Relaxed crystal structures

LiZnSi (P63/mmc), relaxed in r2SCAN:
{"group": "P6_3/mmc", "cell": {"a": 4.172, "c": 6.071}, "sites": [["Li", "2a", 0, 0, 0], ["Zn", "2d", "1/3", "2/3", 0.75], ["Si", "2c", "1/3", "2/3", 0.25]]}

LiZnSi (P-6m2), relaxed in r2SCAN:
{"group": "P-6m2", "cell": {"a": 4.169, "c": 6.112}, "sites": [["Li", "1a", 0, 0, 0], ["Li", "1b", 0, 0, 0.5], ["Si", "2h", "1/3", "2/3", 0.2019], ["Zn", "2i", "2/3", "1/3", 0.2734]]}

TiZnSi (P4/nmm), relaxed in r2SCAN:
{"group": "P4/nmm", "origin": 2, "cell": {"a": 3.622, "c": 6.638}, "sites": [["Zn", "2a", 0.75, 0.25, 0], ["Ti", "2c", 0.25, 0.25, 0.3508], ["Si", "2c", 0.25, 0.25, 0.7294]]}

TiZnAl (Imma), relaxed in r2SCAN:
{"group": "Imma", "cell": {"a": 4.969, "b": 5.155, "c": 7.13}, "sites": [["Ti", "4e", 0, 0.25, 0.6301], ["Zn", "4c", 0.25, 0.25, 0.25], ["Al", "4a", 0, 0, 0]]}

TiZnAl (Cmmm), relaxed in r2SCAN:
{"group": "Cmmm", "cell": {"a": 12.042, "b": 3.845, "c": 3.956}, "sites": [["Ti", "4g", 0.3384, 0, 0], ["Al", "4h", 0.1683, 0, 0.5], ["Zn", "2a", 0, 0, 0], ["Zn", "2c", 0.5, 0, 0.5]]}

LiZnSi (F-43m), relaxed in r2SCAN:
{"group": "F-43m", "cell": {"a": 5.817}, "sites": [["Zn", "4a", 0, 0, 0], ["Li", "4b", 0.5, 0.5, 0.5], ["Si", "4c", 0.25, 0.25, 0.25]]}

Li2ZnSi (F-43m), relaxed in r2SCAN:
{"group": "F-43m", "cell": {"a": 6.007}, "sites": [["Zn", "4a", 0, 0, 0], ["Li", "4b", 0.5, 0.5, 0.5], ["Si", "4c", 0.25, 0.25, 0.25], ["Li", "4d", 0.75, 0.75, 0.75]]}

NbBeZn (Imma), relaxed in PBE:
{"group": "Imma", "cell": {"a": 4.878, "b": 4.833, "c": 6.782}, "sites": [["Nb", "4e", 0, 0.25, 0.6281], ["Zn", "4c", 0.25, 0.25, 0.25], ["Be", "4a", 0, 0, 0]]}

ScBeZn (Imma), relaxed in PBE:
{"group": "Imma", "cell": {"a": 5.088, "b": 5.011, "c": 7.015}, "sites": [["Sc", "4e", 0, 0.25, 0.6298], ["Zn", "4c", 0.25, 0.25, 0.25], ["Be", "4a", 0, 0, 0]]}

ScZnAl (Imma), relaxed in r2SCAN:
{"group": "Imma", "cell": {"a": 5.22, "b": 5.328, "c": 7.423}, "sites": [["Sc", "4e", 0, 0.25, 0.6256], ["Zn", "4c", 0.25, 0.25, 0.25], ["Al", "4a", 0, 0, 0]]}

MoBeZn (Imma), relaxed in PBE:
{"group": "Imma", "cell": {"a": 4.745, "b": 4.689, "c": 6.583}, "sites": [["Mo", "4e", 0, 0.25, 0.6293], ["Zn", "4c", 0.25, 0.25, 0.25], ["Be", "4a", 0, 0, 0]]}

ScZnSi (P63/mmc), relaxed in PBE:
{"group": "P6_3/mmc", "cell": {"a": 4.164, "c": 6.67}, "sites": [["Sc", "2a", 0, 0, 0], ["Zn", "2c", "1/3", "2/3", 0.25], ["Si", "2d", "1/3", "2/3", 0.75]]}
